Relaxed crystal structures

Ag2HgSiO4 (Fmm2), relaxed in r2SCAN:
{"group": "Fmm2", "cell": {"a": 6.554, "b": 6.69, "c": 10.486}, "sites": [["Ag", "8b", 0.25, 0.25, 0], ["Hg", "4a", 0, 0, 0.2172], ["Si", "4a", 0, 0, 0.7628], ["O", "8c", 0, 0.1924, 0.6644], ["O", "8d", 0.2049, 0, 0.8502]]}

Li2PbSiO4 (P3121), relaxed in r2SCAN:
{"group": "P3_121", "cell": {"a": 5.065, "c": 12.555}, "sites": [["Li", "6c", 0.0737, 0.41, 0.4203], ["Pb", "3a", 0.422, 0, "1/3"], ["Si", "3b", 0.2748, 0, "5/6"], ["O", "6c", 0.0382, 0.481, 0.0608], ["O", "6c", 0.0663, 0.7598, 0.4981]]}
